Relaxed crystal structures

Zr2SiAsSe2 (P-4m2), relaxed in r2SCAN+rVV10:
{"group": "P-4m2", "cell": {"a": 3.704, "c": 8.294}, "sites": [["Zr", "2g", 0, 0.5, 0.2535], ["Si", "1a", 0, 0, 0], ["As", "1b", 0.5, 0.5, 0], ["Se", "2g", 0, 0.5, 0.6236]]}

ZrTaS4 (P2/m), relaxed in r2SCAN+rVV10:
{"group": "P2/m", "cell": {"a": 6.104, "b": 3.494, "c": 5.894, "beta": 90.39}, "sites": [["Zr", "1a", 0, 0, 0], ["Ta", "1e", 0.5, 0.5, 0], ["S", "2m", 0.3439, 0, 0.2508], ["S", "2n", 0.1781, 0.5, 0.7451]]}

NiZrTe2 (Cmce), relaxed in r2SCAN+rVV10:
{"group": "Cmce", "cell": {"a": 8.037, "b": 14.736, "c": 6.706}, "sites": [["Ni", "8f", 0, 0.0604, 0.1438], ["Zr", "8d", 0.2893, 0, 0], ["Te", "8e", 0.25, 0.1598, 0.25], ["Te", "8f", 0, 0.1083, 0.7655]]}

Zr2TaTe6 (C2/m), relaxed in r2SCAN+rVV10:
{"group": "C2/m", "cell": {"a": 15.215, "b": 3.884, "c": 9.566, "beta": 108.92}, "sites": [["Zr", "4i", 0.3344, 0, 0.6682], ["Ta", "2a", 0, 0, 0], ["Te", "4i", 0.0201, 0, 0.303], ["Te", "4i", 0.3108, 0, 0.3547], ["Te", "4i", 0.3622, 0, 0.9816]]}

ZrTaTe4 (P-3m1), relaxed in r2SCAN+rVV10:
{"group": "P-3m1", "cell": {"a": 3.837, "c": 13.644}, "sites": [["Zr", "1a", 0, 0, 0], ["Ta", "1b", 0, 0, 0.5], ["Te", "2d", "1/3", "2/3", 0.1353], ["Te", "2d", "1/3", "2/3", 0.6275]]}
